Relaxed structures: P6/mmm SrAg5(10-10) on P-3m1 CaMg2N2(0001)

4 cells of SrAg5(10-10) on 10 of CaMg2N2(0001), with [0001] along [5-4-10]; the film is strained by +4.9% and −1.1% in the plane and −1.6% along its normal. The learned potential PET-MAD placed the film on the substrate, for up to three pairs of terminations. DFT then relaxed up to 6 Å on each side of the interface, with the rest of the substrate held and the rest of the film rigid, and the same atoms of each slab alone.

The interface (60 Ag, 30 Ca, 60 Mg, 60 N and 12 Sr atoms), relaxed in r2SCAN+rVV10:
222
Lattice="-1.7616 9.1534 0 -10.5694 -6.1023 0 0 0 44.8" pbc="T T F"
Mg -8.808 -5.084 6.836
Mg -10.569 -2.032 6.836
Mg -7.046 -2.032 6.836
Mg -3.523 -2.032 6.836
Mg -8.808 1.019 6.836
Mg -5.285 1.019 6.836
Mg -1.761 1.019 6.836
Mg -7.046 4.07 6.836
Mg -3.523 4.07 6.836
Mg -1.761 7.121 6.836
N -10.569 -4.067 7.427
N -7.046 -4.067 7.427
N -8.807 -1.016 7.427
N -5.284 -1.016 7.427
N -1.761 -1.016 7.427
N -10.569 2.035 7.427
N -7.046 2.035 7.427
N -3.522 2.035 7.427
N -5.284 5.086 7.427
N -1.761 5.086 7.427
Ca -10.563 -6.098 9.029
Ca -8.801 -3.047 9.029
Ca -5.278 -3.047 9.029
Ca -10.563 0.004 9.029
Ca -7.04 0.004 9.029
Ca -3.517 0.004 9.029
Ca -8.801 3.055 9.029
Ca -5.278 3.055 9.029
Ca -1.755 3.055 9.029
Ca -3.517 6.106 9.029
N -8.807 -5.086 10.655
N -10.569 -2.034 10.655
N -7.045 -2.034 10.655
N -3.522 -2.034 10.655
N -8.807 1.017 10.655
N -5.284 1.017 10.655
N -1.761 1.017 10.655
N -7.045 4.068 10.655
N -3.522 4.068 10.655
N -1.761 7.119 10.655
Mg -10.569 -4.068 11.2
Mg -7.046 -4.068 11.2
Mg -8.807 -1.017 11.2
Mg -5.284 -1.017 11.2
Mg -1.761 -1.017 11.2
Mg -10.569 2.034 11.2
Mg -7.046 2.034 11.2
Mg -3.523 2.034 11.2
Mg -5.284 5.085 11.2
Mg -1.761 5.085 11.2
Mg -8.808 -5.085 12.889
Mg -10.569 -2.034 12.889
Mg -7.046 -2.034 12.889
Mg -3.523 -2.034 12.889
Mg -8.808 1.017 12.889
Mg -5.285 1.017 12.889
Mg -1.762 1.017 12.889
Mg -7.046 4.068 12.889
Mg -3.523 4.068 12.889
Mg -1.762 7.119 12.889
N -10.569 -4.068 13.447
N -7.046 -4.068 13.447
N -8.808 -1.017 13.447
N -5.285 -1.017 13.447
N -1.762 -1.017 13.447
N -10.569 2.034 13.447
N -7.046 2.034 13.447
N -3.523 2.034 13.447
N -5.285 5.085 13.447
N -1.762 5.085 13.447
Ca -8.808 -3.051 15.064
Ca -5.285 -3.051 15.064
Ca -10.569 0 15.064
Ca -7.046 0 15.064
Ca -3.523 0 15.064
Ca 0 0 15.064
Ca -8.808 3.051 15.064
Ca -5.285 3.051 15.064
Ca -1.762 3.051 15.064
Ca -3.523 6.102 15.064
N -8.808 -5.085 16.681
N -10.569 -2.034 16.681
N -7.046 -2.034 16.681
N -3.523 -2.034 16.681
N -8.808 1.017 16.681
N -5.285 1.017 16.681
N -1.762 1.017 16.681
N -7.046 4.068 16.681
N -3.523 4.068 16.681
N -1.762 7.119 16.681
Mg -10.569 -4.068 17.239
Mg -7.046 -4.068 17.239
Mg -8.808 -1.017 17.239
Mg -5.285 -1.017 17.239
Mg -1.762 -1.017 17.239
Mg -10.569 2.034 17.239
Mg -7.046 2.034 17.239
Mg -3.523 2.034 17.239
Mg -5.285 5.085 17.239
Mg -1.762 5.085 17.239
Mg -10.573 -2.045 18.936
Mg -7.058 -2.032 18.927
Mg -3.519 -2.03 18.931
Mg -8.816 1.021 18.935
Mg -5.27 1.029 18.93
Mg -1.758 1.018 18.95
Mg -10.57 4.065 18.937
Mg -7.044 4.062 18.937
Mg -3.52 4.069 18.944
Mg -1.762 7.122 18.944
N -10.564 -4.068 19.514
N -7.053 -4.068 19.481
N -8.82 -1.021 19.488
N -5.287 -1.011 19.462
N -10.571 2.034 19.494
N -7.044 2.032 19.473
N -3.513 2.044 19.5
N -5.281 5.089 19.486
N -1.757 5.08 19.508
N -3.521 8.135 19.488
Ca -7.02 0.038 21.046
Ca -8.794 -3.066 21.126
Ca -5.313 -3.038 21.051
Ca -10.576 -0.037 21.093
Ca -3.516 -0.004 21.114
Ca -8.797 3.047 21.118
Ca -12.326 3.05 21.134
Ca -5.288 3.068 21.137
Ca -3.526 6.127 21.119
Ca -1.763 3.034 21.154
N -7.023 -2.064 22.566
N -3.536 -1.959 22.634
N -8.75 1.013 22.598
N -5.312 1.021 22.63
N -1.742 1.028 22.645
N -7.057 4.094 22.588
N -1.775 7.091 22.623
N -10.544 -2.008 22.8
N -10.555 4.013 22.771
N -3.575 4.076 22.786
Mg -8.632 -0.971 23.246
Mg -5.36 -1.013 23.278
Mg -10.547 1.865 23.281
Mg -7.042 2.08 23.331
Mg -8.752 5.094 23.335
Mg -5.414 5.21 23.287
Mg -10.575 -4.089 23.418
Mg -3.541 1.939 23.35
Mg -1.812 5.124 23.402
Mg -3.477 8.157 23.355
Ag -10.207 -1.44 25.188
Ag -10.385 3.553 25.243
Ag -4.129 3.97 25.174
Ag -3.7 -0.563 25.375
Ag -8.66 1.037 25.738
Ag -5.528 1.645 25.871
Ag -7.756 -3.12 26.028
Ag -11.439 0.938 25.962
Ag -6.514 6.086 25.975
Ag -2.706 1.863 26.117
Ag -3.76 6.505 26.069
Ag -7.649 3.605 26.341
Ag -10.397 -3.821 26.371
Ag -6.513 -0.799 26.612
Ag -0.953 -0.178 26.73
Ag -1.861 4.46 26.857
Ag -7.154 1.444 28.263
Sr -4.795 4.031 28.337
Ag -6.221 -3.189 28.355
Sr -9.499 -1.151 28.352
Sr -10.342 3.248 28.381
Ag -2.26 6.758 28.424
Sr -3.812 -0.539 28.455
Ag -1.442 2.156 28.504
Ag -6.684 -0.88 29.992
Ag -0.959 -0.117 29.992
Ag -7.564 3.697 29.992
Ag -1.839 4.46 29.992
Ag -10.541 -3.736 30.821
Ag -7.676 -3.358 30.815
Ag -11.422 0.84 30.821
Ag -8.557 1.219 30.815
Ag -5.697 1.603 30.821
Ag -2.832 1.981 30.815
Ag -6.577 6.18 30.821
Ag -3.713 6.558 30.815
Ag -9.546 -1.262 31.643
Ag -3.821 -0.499 31.643
Ag -10.427 3.315 31.643
Ag -4.702 4.078 31.643
Ag -9.105 -3.55 33.246
Sr -6.683 -0.882 33.246
Sr -0.958 -0.119 33.246
Ag -9.986 1.027 33.246
Ag -4.261 1.789 33.246
Sr -7.564 3.695 33.246
Sr -1.839 4.458 33.246
Ag -5.142 6.366 33.246
Ag -9.55 -1.261 34.812
Ag -3.825 -0.498 34.812
Ag -10.431 3.316 34.812
Ag -4.706 4.079 34.812
Ag -10.532 -3.74 35.669
Ag -7.69 -3.357 35.672
Ag -11.413 0.837 35.669
Ag -8.571 1.22 35.672
Ag -5.688 1.6 35.669
Ag -2.846 1.982 35.672
Ag -6.569 6.177 35.669
Ag -3.726 6.559 35.672
Ag -6.679 -0.881 36.464
Ag -0.954 -0.118 36.464
Ag -7.56 3.696 36.464
Ag -1.835 4.459 36.464
Ag -6.251 -3.169 38.046
Sr -9.538 -1.264 37.978
Sr -3.813 -0.501 37.978
Ag -7.132 1.407 38.046
Ag -1.407 2.17 38.046
Sr -10.419 3.312 37.978
Sr -4.694 4.075 37.978
Ag -2.288 6.747 38.046

The strained slab of P6/mmm SrAg5(10-10) alone (60 Ag and 12 Sr atoms), relaxed in r2SCAN+rVV10:
72
Lattice="-1.7616 9.1534 0 -10.5694 -6.1023 0 0 0 25.92" pbc="T T F"
Ag -9.558 -1.252 6.627
Ag -3.826 -0.488 6.626
Ag -10.428 3.326 6.622
Ag -4.713 4.088 6.627
Ag -10.485 -3.738 7.328
Ag -7.735 -3.338 7.327
Ag -11.369 0.842 7.324
Ag -8.616 1.232 7.324
Ag -5.643 1.602 7.327
Ag -2.893 1.998 7.325
Ag -6.524 6.182 7.325
Ag -3.773 6.574 7.326
Ag -6.689 -0.87 7.949
Ag -0.963 -0.109 7.94
Ag -7.568 3.706 7.931
Ag -1.843 4.471 7.932
Ag -6.245 -3.164 9.665
Sr -9.548 -1.259 9.69
Sr -3.82 -0.499 9.69
Ag -7.129 1.418 9.664
Ag -1.404 2.18 9.663
Sr -10.42 3.303 9.688
Sr -4.701 4.079 9.69
Ag -2.282 6.755 9.664
Ag -6.686 -0.872 11.244
Ag -0.961 -0.109 11.244
Ag -7.567 3.705 11.244
Ag -1.841 4.468 11.244
Ag -10.543 -3.728 12.072
Ag -7.678 -3.35 12.066
Ag -11.424 0.848 12.072
Ag -8.559 1.227 12.066
Ag -5.699 1.611 12.072
Ag -2.834 1.989 12.066
Ag -6.58 6.188 12.072
Ag -3.715 6.566 12.066
Ag -9.548 -1.254 12.895
Ag -3.823 -0.491 12.895
Ag -10.429 3.323 12.895
Ag -4.704 4.086 12.895
Ag -9.107 -3.542 14.497
Sr -6.685 -0.874 14.498
Sr -0.96 -0.111 14.498
Ag -9.988 1.034 14.497
Ag -4.263 1.797 14.497
Sr -7.566 3.703 14.498
Sr -1.841 4.466 14.498
Ag -5.144 6.374 14.497
Ag -9.552 -1.253 16.064
Ag -3.827 -0.49 16.064
Ag -10.433 3.324 16.064
Ag -4.708 4.087 16.064
Ag -10.534 -3.732 16.92
Ag -7.692 -3.349 16.923
Ag -11.415 0.845 16.92
Ag -8.573 1.227 16.923
Ag -5.69 1.608 16.92
Ag -2.848 1.99 16.923
Ag -6.571 6.185 16.92
Ag -3.728 6.567 16.923
Ag -6.681 -0.873 17.715
Ag -0.956 -0.11 17.715
Ag -7.562 3.704 17.715
Ag -1.837 4.467 17.715
Sr -9.54 -1.256 19.229
Sr -3.815 -0.494 19.229
Sr -10.421 3.32 19.229
Sr -4.696 4.083 19.229
Ag -6.253 -3.161 19.298
Ag -7.134 1.415 19.298
Ag -1.409 2.178 19.298
Ag -2.29 6.755 19.298

The interface (60 Ag, 30 Ca, 60 Mg, 60 N and 12 Sr atoms), relaxed in r2SCAN+rVV10:
222
Lattice="-1.7616 9.1534 0 -10.5694 -6.1023 0 0 0 44.8" pbc="T T F"
Mg -8.808 -5.084 6.552
Mg -10.569 -2.032 6.552
Mg -7.046 -2.032 6.552
Mg -3.523 -2.032 6.552
Mg -8.808 1.019 6.552
Mg -5.285 1.019 6.552
Mg -1.761 1.019 6.552
Mg -7.046 4.07 6.552
Mg -3.523 4.07 6.552
Mg -1.761 7.121 6.552
N -10.569 -4.067 7.144
N -7.046 -4.067 7.144
N -8.807 -1.016 7.144
N -5.284 -1.016 7.144
N -1.761 -1.016 7.144
N -10.569 2.035 7.144
N -7.046 2.035 7.144
N -3.522 2.035 7.144
N -5.284 5.086 7.144
N -1.761 5.086 7.144
Ca -10.563 -6.098 8.745
Ca -8.801 -3.047 8.745
Ca -5.278 -3.047 8.745
Ca -10.563 0.004 8.745
Ca -7.04 0.004 8.745
Ca -3.517 0.004 8.745
Ca -8.801 3.055 8.745
Ca -5.278 3.055 8.745
Ca -1.755 3.055 8.745
Ca -3.517 6.106 8.745
N -8.807 -5.086 10.371
N -10.569 -2.034 10.371
N -7.045 -2.034 10.371
N -3.522 -2.034 10.371
N -8.807 1.017 10.371
N -5.284 1.017 10.371
N -1.761 1.017 10.371
N -7.045 4.068 10.371
N -3.522 4.068 10.371
N -1.761 7.119 10.371
Mg -10.569 -4.068 10.916
Mg -7.046 -4.068 10.916
Mg -8.807 -1.017 10.916
Mg -5.284 -1.017 10.916
Mg -1.761 -1.017 10.916
Mg -10.569 2.034 10.916
Mg -7.046 2.034 10.916
Mg -3.523 2.034 10.916
Mg -5.284 5.085 10.916
Mg -1.761 5.085 10.916
Mg -8.808 -5.085 12.606
Mg -10.569 -2.034 12.606
Mg -7.046 -2.034 12.606
Mg -3.523 -2.034 12.606
Mg -8.808 1.017 12.606
Mg -5.285 1.017 12.606
Mg -1.762 1.017 12.606
Mg -7.046 4.068 12.606
Mg -3.523 4.068 12.606
Mg -1.762 7.119 12.606
N -10.569 -4.068 13.164
N -7.046 -4.068 13.164
N -8.808 -1.017 13.164
N -5.285 -1.017 13.164
N -1.762 -1.017 13.164
N -10.569 2.034 13.164
N -7.046 2.034 13.164
N -3.523 2.034 13.164
N -5.285 5.085 13.164
N -1.762 5.085 13.164
Ca -8.808 -3.051 14.78
Ca -5.285 -3.051 14.78
Ca -10.569 0 14.78
Ca -7.046 0 14.78
Ca -3.523 0 14.78
Ca 0 0 14.78
Ca -8.808 3.051 14.78
Ca -5.285 3.051 14.78
Ca -1.762 3.051 14.78
Ca -3.523 6.102 14.78
N -8.808 -5.085 16.397
N -10.569 -2.034 16.397
N -7.046 -2.034 16.397
N -3.523 -2.034 16.397
N -8.808 1.017 16.397
N -5.285 1.017 16.397
N -1.762 1.017 16.397
N -7.046 4.068 16.397
N -3.523 4.068 16.397
N -1.762 7.119 16.397
Mg -10.569 -4.068 16.955
Mg -7.046 -4.068 16.955
Mg -8.808 -1.017 16.955
Mg -5.285 -1.017 16.955
Mg -1.762 -1.017 16.955
Mg -10.569 2.034 16.955
Mg -7.046 2.034 16.955
Mg -3.523 2.034 16.955
Mg -5.285 5.085 16.955
Mg -1.762 5.085 16.955
Mg -10.571 -2.05 18.634
Mg -7.052 -2.032 18.648
Mg -8.815 1.022 18.643
Mg -1.765 7.115 18.644
Mg -8.805 -5.084 18.655
Mg -3.52 -2.032 18.651
Mg -5.265 1.034 18.651
Mg -1.773 1.013 18.656
Mg -7.027 4.065 18.651
Mg -3.535 4.063 18.651
N -10.563 -4.066 19.235
N -7.051 -4.068 19.224
N -8.826 -1.031 19.199
N -5.277 -1.012 19.201
N -10.576 2.038 19.202
N -7.048 2.035 19.18
N -3.509 2.04 19.213
N -5.278 5.101 19.216
N -1.76 5.071 19.217
N -3.524 8.128 19.213
Ca -7.023 0.042 20.741
Ca -5.356 -3.067 20.795
Ca -10.574 -0.016 20.767
Ca -0.065 -0.03 20.777
Ca -8.733 3.042 20.808
Ca -1.786 3.018 20.812
Ca -3.461 6.063 20.828
Ca -8.787 -3.012 20.853
Ca -3.527 -0.007 20.873
Ca -5.279 3.07 20.897
N -7.052 -2.029 22.213
N -8.794 1.033 22.196
N -1.72 1.005 22.225
N -1.76 7.081 22.232
N -7.043 4.097 22.303
N -5.279 1.058 22.372
N -3.561 4.059 22.447
N -10.47 -2.007 22.881
Mg -10.568 1.865 22.871
N -3.555 -1.893 22.979
Mg -8.642 -0.893 22.961
Mg -5.472 -0.934 23.049
Mg -3.427 1.97 23.022
N -10.559 3.959 23.001
Mg -6.98 -4.016 23.131
Mg -7.093 2.042 23.069
Mg -5.348 5.157 23.068
Mg -3.369 8.178 23.133
Mg -10.644 -4.138 23.158
Mg -1.814 5.096 23.154
Sr -10.01 -1.86 25.566
Sr -3.726 -1.48 25.618
Ag -7.263 0.588 25.561
Ag -1.628 1.405 25.602
Sr -10.518 3.288 25.563
Ag -7.744 5.186 25.689
Ag -2.367 6.095 25.689
Sr -4.801 3.199 25.79
Ag -6.821 -1.682 27.056
Ag -7.68 2.872 27.216
Ag -2.03 3.713 27.246
Ag -2.704 8.341 27.227
Ag -10.623 -4.411 28.007
Ag -8.65 0.43 28.025
Ag -5.784 0.766 28.024
Ag -2.94 1.188 28.044
Ag -7.713 -4.08 28.084
Ag -11.497 0.074 28.085
Ag -6.629 5.37 28.143
Ag -3.801 5.821 28.073
Ag -10.502 2.566 28.842
Ag -9.603 -2.015 28.903
Ag -3.896 -1.269 28.921
Ag -4.769 3.287 28.945
Ag -9.176 -4.318 30.486
Sr -6.754 -1.649 30.487
Ag -10.057 0.259 30.486
Ag -4.332 1.022 30.486
Sr -7.635 2.927 30.487
Sr -1.91 3.69 30.487
Ag -5.213 5.598 30.486
Sr -2.791 8.267 30.487
Ag -9.617 -2.029 32.09
Ag -3.892 -1.266 32.09
Ag -10.498 2.548 32.09
Ag -4.773 3.31 32.09
Ag -10.61 -4.507 32.913
Ag -7.749 -4.123 32.918
Ag -11.491 0.069 32.913
Ag -8.63 0.454 32.918
Ag -5.765 0.832 32.913
Ag -2.905 1.217 32.918
Ag -6.646 5.409 32.913
Ag -3.786 5.793 32.918
Ag -6.755 -1.648 33.741
Ag -7.635 2.929 33.741
Ag -1.91 3.692 33.741
Ag -2.791 8.268 33.741
Sr -9.616 -2.032 35.296
Sr -3.891 -1.269 35.296
Ag -7.194 0.641 35.32
Ag -1.469 1.404 35.32
Sr -10.497 2.545 35.296
Sr -4.772 3.307 35.296
Ag -8.075 5.217 35.32
Ag -2.35 5.98 35.32
Ag -6.756 -1.646 37.035
Ag -7.637 2.931 37.035
Ag -1.912 3.694 37.035
Ag -2.793 8.27 37.035
Ag -10.554 -4.513 37.661
Ag -7.801 -4.117 37.661
Ag -11.435 0.064 37.661
Ag -8.682 0.46 37.661
Ag -5.71 0.826 37.661
Ag -2.957 1.223 37.661
Ag -6.59 5.403 37.661
Ag -3.838 5.799 37.661
Ag -9.618 -2.027 38.36
Ag -3.893 -1.264 38.36
Ag -10.499 2.55 38.36
Ag -4.774 3.313 38.36

The strained slab of P6/mmm SrAg5(10-10) alone (60 Ag and 12 Sr atoms), relaxed in r2SCAN+rVV10:
72
Lattice="-1.7616 9.1534 0 -10.5694 -6.1023 0 0 0 25.92" pbc="T T F"
Sr -9.608 -2.035 6.619
Sr -3.883 -1.272 6.619
Ag -7.194 0.636 6.589
Ag -1.469 1.399 6.589
Sr -10.489 2.542 6.619
Sr -4.764 3.305 6.619
Ag -8.075 5.213 6.589
Ag -2.35 5.976 6.589
Ag -6.747 -1.651 8.156
Ag -7.628 2.926 8.156
Ag -1.903 3.688 8.156
Ag -2.784 8.265 8.156
Ag -10.586 -4.509 8.971
Ag -7.757 -4.133 8.972
Ag -11.467 0.068 8.971
Ag -8.638 0.444 8.972
Ag -5.742 0.83 8.971
Ag -2.913 1.207 8.972
Ag -6.623 5.407 8.971
Ag -3.794 5.784 8.972
Ag -9.613 -2.033 9.856
Ag -3.887 -1.27 9.856
Ag -10.493 2.544 9.856
Ag -4.768 3.306 9.856
Ag -9.171 -4.322 11.422
Sr -6.749 -1.653 11.423
Ag -10.052 0.255 11.422
Ag -4.327 1.017 11.422
Sr -7.63 2.923 11.423
Sr -1.905 3.686 11.423
Ag -5.208 5.594 11.422
Sr -2.786 8.263 11.423
Ag -9.612 -2.033 13.027
Ag -3.887 -1.27 13.027
Ag -10.493 2.543 13.027
Ag -4.768 3.306 13.027
Ag -10.605 -4.511 13.849
Ag -11.486 0.065 13.849
Ag -5.76 0.828 13.849
Ag -6.641 5.405 13.849
Ag -7.744 -4.127 13.855
Ag -8.625 0.45 13.855
Ag -2.9 1.213 13.855
Ag -3.781 5.789 13.855
Ag -6.75 -1.652 14.678
Ag -7.63 2.925 14.678
Ag -1.905 3.687 14.678
Ag -2.786 8.264 14.678
Sr -9.611 -2.036 16.233
Sr -3.886 -1.273 16.233
Sr -10.492 2.541 16.233
Sr -4.767 3.303 16.233
Ag -7.189 0.637 16.256
Ag -1.464 1.399 16.256
Ag -8.07 5.213 16.256
Ag -2.345 5.976 16.256
Ag -6.752 -1.65 17.972
Ag -7.632 2.927 17.972
Ag -1.907 3.69 17.972
Ag -2.788 8.266 17.972
Ag -10.549 -4.517 18.598
Ag -7.796 -4.121 18.598
Ag -11.43 0.059 18.598
Ag -8.677 0.456 18.598
Ag -5.705 0.822 18.598
Ag -2.952 1.219 18.598
Ag -6.585 5.399 18.598
Ag -3.833 5.795 18.598
Ag -9.613 -2.031 19.297
Ag -3.888 -1.268 19.297
Ag -10.494 2.546 19.297
Ag -4.769 3.309 19.297
